Relaxed surfaces of Hf7TiTh14O44 (P1)

Miller indices refer to the conventional cell with roughly a = 29.6 Å, b = 5.6 Å, c = 5.5 Å, alpha = 90.0°, beta = 89.0°, gamma = 90.0°. A slab's termination, or an adsorbate's site, needn't be the most stable one. Unless it was free, the lattice is the bulk crystal's, which may come from another functional.

A (010) slab (14 Hf, 88 O, 28 Th and 2 Ti atoms), relaxed in r2SCAN with the first 44 atoms held:
132
Lattice="5.5218 0 0 -0.558 29.5433 0 0 0 26.6538" pbc="T T F"
Hf 0.001 0 11.642
Hf 3.294 8.126 11.646
Ti 1.089 16.19 11.633
Hf 1.668 21.417 11.628
Th 3.046 2.658 11.964
Th 0.248 5.466 11.967
Th 0.816 10.781 11.968
Th 3.54 13.591 11.969
Th 4.146 18.775 12.016
Th 4.721 24.077 11.958
Th 1.92 26.884 11.959
O 1.725 14.949 12.827
O 0.424 17.423 12.839
O 4.8 1.365 12.919
O 4.016 6.762 12.924
O 2.573 9.498 12.921
O 2.407 20.085 12.931
O 0.961 22.794 12.902
O 0.167 28.178 12.917
O 1.647 4.061 13.261
O 4.94 12.165 13.256
O 3.32 25.48 13.253
O 4.408 4.062 13.4
O 2.178 12.215 13.401
O 0.559 25.481 13.393
O 2.04 1.364 13.737
O 1.256 6.757 13.742
O 5.332 9.483 13.741
O -0.347 20.064 13.718
O 3.724 22.784 13.737
O 2.928 28.177 13.734
O 4.492 14.794 13.81
O 3.172 17.549 13.782
Th 1.384 18.773 14.647
Th 0.286 2.656 14.694
Th 3.009 5.463 14.697
Th 3.579 10.783 14.695
Th 0.779 13.587 14.713
Th 1.96 24.074 14.683
Th 4.682 26.881 14.69
Hf 0.533 8.121 15.017
Hf 4.427 21.41 15.02
Hf 2.205 29.54 15.011
Hf 3.846 16.193 15.085
O 4.408 4.06 8.009
O 2.204 12.149 8.014
O 0.539 25.499 7.999
O 1.705 1.225 8.238
O 1.588 6.89 8.243
O 5.016 9.33 8.242
O 4.926 14.973 8.249
O 2.754 17.325 8.227
O -0.052 20.283 8.219
O 3.348 22.666 8.234
O 3.25 28.335 8.235
Th 0.202 2.661 9.09
Th 3.096 5.462 9.093
Th 3.52 10.774 9.103
Th 0.911 13.57 9.104
Th 1.344 18.791 9.111
Th 1.849 24.093 9.081
Th 4.751 26.894 9.087
Hf 2.757 0.006 9.369
Hf 0.543 8.115 9.374
Hf 3.866 16.183 9.38
Hf 4.388 21.445 9.375
O -0.261 17.516 10.123
O 4.226 1.26 10.17
O 1.649 4.06 10.248
O 4.592 6.864 10.176
O 2.012 9.365 10.172
O 2.45 14.881 10.163
O 2.926 20.163 10.161
O 0.353 22.698 10.166
O 3.303 25.493 10.24
O 0.733 28.294 10.168
O 4.961 12.188 10.273
O 4.41 4.061 10.692
O 2.208 12.148 10.706
O 0.545 25.495 10.685
O 1.465 1.257 10.912
O 1.833 6.863 10.918
O 4.768 9.369 10.915
O 2.479 17.362 10.932
O 0.178 20.196 10.906
O 3.128 22.68 10.905
O 3.496 28.296 10.909
O 5.205 15.041 10.951
O 0.38 22.653 15.744
O 0.741 28.286 15.749
O 4.227 1.25 15.75
O 4.589 6.872 15.757
O 1.996 9.378 15.756
O 2.403 14.893 15.764
O -0.249 17.502 15.757
O 2.97 20.139 15.772
O 1.647 4.06 15.974
O 4.949 12.192 15.981
O 3.313 25.478 15.967
O 4.408 4.06 16.422
O 0.549 25.477 16.413
O 1.465 1.254 16.491
O 1.831 6.864 16.496
O 4.759 9.384 16.496
O 2.202 12.16 16.453
O 5.193 14.994 16.523
O 2.538 17.38 16.547
O 0.167 20.169 16.533
O 3.129 22.667 16.475
O 3.498 28.283 16.49
Hf 5.52 -0.002 17.288
Hf 3.301 8.114 17.292
Ti 1.124 16.166 17.318
Hf 1.642 21.437 17.29
Th 4.131 18.771 17.53
Th 2.963 2.654 17.57
Th 0.335 5.459 17.573
Th 0.748 10.762 17.58
Th 3.663 13.581 17.551
Th 4.616 24.085 17.563
Th 1.994 26.886 17.563
O 4.467 1.216 18.422
O 4.356 6.904 18.427
O 2.242 9.327 18.431
O 2.065 15.079 18.374
O 0.138 17.234 18.364
O 2.74 20.248 18.429
O 0.621 22.67 18.422
O 0.494 28.323 18.42
O 3.315 25.486 18.649
O 1.65 4.058 18.655
O 4.944 12.188 18.653

A (50-1) slab (21 Hf, 132 O, 42 Th and 3 Ti atoms), relaxed in r2SCAN with the first 66 atoms held:
198
Lattice="5.583 0 0 0.0359 40.8189 0 0 0 26.577" pbc="T T F"
O 0.506 33.211 11.806
O 0.412 3.596 11.912
O 0.414 14.825 11.916
O 0.408 26.058 11.941
O 3.158 29.985 12.141
O 3.075 0.311 12.247
O 3.083 11.545 12.248
O 3.08 22.783 12.248
Hf 1.686 2.109 12.329
Th 1.368 5.742 12.287
O 0.073 7.723 12.332
O 2.854 7.722 12.333
Hf 1.689 13.339 12.334
Th 1.371 16.972 12.292
O 0.076 18.952 12.337
O 2.857 18.953 12.337
Hf 1.709 24.566 12.328
Th 1.338 28.186 12.302
Hf 1.78 31.751 12.304
Th 1.41 35.332 12.282
O 0.1 37.292 12.348
O 2.886 37.331 12.314
O 3.083 3.903 12.415
Th 1.369 9.705 12.376
O 3.083 15.131 12.42
Th 1.368 20.937 12.381
O 3.092 26.35 12.425
Th 1.396 39.293 12.374
O 3.168 33.51 12.461
O 0.408 0.626 12.745
O 0.414 11.851 12.753
O 0.424 23.088 12.767
O 0.475 30.306 12.752
O 5.178 5.498 13.911
O 5.181 16.73 13.915
O 5.204 27.944 13.948
O 5.107 35 13.906
O 2.502 2.228 14.24
O 2.511 13.45 14.246
O 2.509 31.852 14.233
Hf 3.898 4.014 14.33
Th 4.223 7.647 14.286
O 2.737 9.628 14.33
O 5.518 9.628 14.33
Hf 3.904 15.244 14.332
Th 4.225 18.877 14.29
O 2.74 20.86 14.333
O 5.52 20.858 14.335
O 2.509 24.678 14.25
Hf 3.9 26.471 14.331
Th 4.291 30.093 14.302
Ti 3.912 33.664 14.302
Th 4.25 37.236 14.283
O 2.763 39.207 14.338
O 5.539 39.233 14.313
Th 4.218 0.382 14.369
O 2.511 5.803 14.415
Th 4.223 11.61 14.374
O 2.512 17.036 14.419
Th 4.227 22.841 14.38
O 2.527 28.278 14.408
O 2.523 35.447 14.364
O 5.116 32.312 14.672
O 5.172 2.522 14.755
O 5.18 13.756 14.752
O 5.172 24.985 14.771
O 0.877 29.499 7.651
O 0.56 11.059 7.752
O 0.527 22.266 7.758
O 0.587 40.663 7.753
O 2.648 26.323 8.347
O 2.796 33.524 8.318
Th 1.364 1.88 8.386
O 0.102 3.914 8.358
O 2.731 3.879 8.356
O 2.667 7.867 8.434
Th 1.367 13.1 8.39
O 0.103 15.136 8.363
O 2.733 15.103 8.359
O 2.663 19.092 8.438
Th 1.328 24.292 8.387
Th 1.468 31.537 8.409
O 0.165 33.498 8.377
O 2.703 37.468 8.432
Th 1.411 5.821 8.481
O 0.113 7.906 8.549
Th 1.411 17.041 8.485
O 0.071 26.365 8.469
Th 1.458 35.433 8.475
O 0.147 37.518 8.535
O 2.935 0.158 8.599
O 2.936 11.38 8.608
O 0.108 19.125 8.556
O 2.905 22.595 8.608
O 3.262 29.954 8.647
Hf 1.325 9.549 8.741
Hf 1.319 20.763 8.747
Hf 1.333 27.918 8.697
Hf 1.356 39.151 8.737
O 5.261 1.666 9.928
O 5.265 12.889 9.931
O 5.231 24.117 9.927
O 5.311 31.216 9.974
Th 4.233 3.817 10.175
Th 4.235 15.041 10.18
Th 4.156 26.297 10.198
Ti 3.978 29.923 10.239
Th 4.297 33.418 10.187
Th 4.171 37.383 10.244
Hf 3.898 0.216 10.295
O 2.753 5.799 10.295
O 5.563 5.824 10.291
Th 4.137 7.785 10.251
Hf 3.905 11.439 10.3
O 2.754 17.024 10.3
O 5.564 17.048 10.296
Th 4.135 19.008 10.259
Hf 3.894 22.661 10.297
O 2.571 28.112 10.329
O 5.388 28.417 10.283
O 2.79 35.394 10.302
O 5.6 35.447 10.272
O 2.548 2.009 10.426
O 2.605 9.643 10.418
O 5.444 9.935 10.353
O 2.55 13.237 10.428
O 2.598 20.864 10.422
O 5.436 21.162 10.359
O 2.526 24.461 10.415
O 2.624 31.693 10.397
O 2.631 39.245 10.413
O 5.476 39.528 10.359
O 3.099 33.764 16.105
O 3.05 4.125 16.236
O 2.99 7.716 16.243
O 3.045 15.343 16.237
O 2.99 18.936 16.247
O 3.048 26.568 16.234
O 3.003 30.144 16.242
O 0.15 7.423 16.309
O 0.15 18.643 16.311
O 0.16 29.847 16.299
O 0.262 37.113 16.264
O 0.062 0.316 16.356
O 2.869 0.366 16.35
Hf 1.692 5.924 16.363
Th 1.455 9.573 16.411
O 0.028 11.532 16.37
O 2.839 11.557 16.366
Hf 1.688 17.142 16.367
Th 1.458 20.796 16.418
O 0.032 22.752 16.375
O 2.843 22.777 16.369
Hf 1.708 28.36 16.351
Th 1.422 31.996 16.418
Hf 1.717 35.502 16.372
O 3.109 37.21 16.374
Th 1.555 39.168 16.396
Th 1.375 2.325 16.471
Th 1.358 13.54 16.489
Th 1.361 24.762 16.493
O 0.286 34.125 16.646
O 0.334 4.475 16.724
O 0.329 15.69 16.736
O 0.348 26.907 16.747
Ti 4.451 37.665 17.797
Hf 4.268 7.815 17.921
Hf 4.269 19.032 17.925
Hf 4.239 30.208 17.923
O 2.664 5.983 18.056
O 5.481 9.455 18.114
O 2.656 17.199 18.059
O 5.482 20.67 18.118
O 2.673 28.43 18.054
O 5.468 31.837 18.111
O 0.058 39.107 18.125
O 3.11 39.127 18.142
Th 4.232 0.361 18.172
O 2.926 9.49 18.229
Th 4.181 11.539 18.182
O 2.927 20.708 18.233
Th 4.184 22.758 18.187
O 2.919 31.884 18.232
Th 4.191 33.876 18.19
O 2.365 35.087 18.158
O 5.527 2.245 18.301
O 2.893 2.271 18.304
Th 4.24 4.273 18.273
O 5.489 13.444 18.304
O 2.859 13.477 18.308
Th 4.226 15.481 18.277
O 2.866 24.692 18.309
O 5.497 24.656 18.314
Th 4.24 26.694 18.282
O 4.727 36.269 18.76
O 5.041 6.31 18.913
O 5.033 17.519 18.914
O 5.043 28.708 18.918
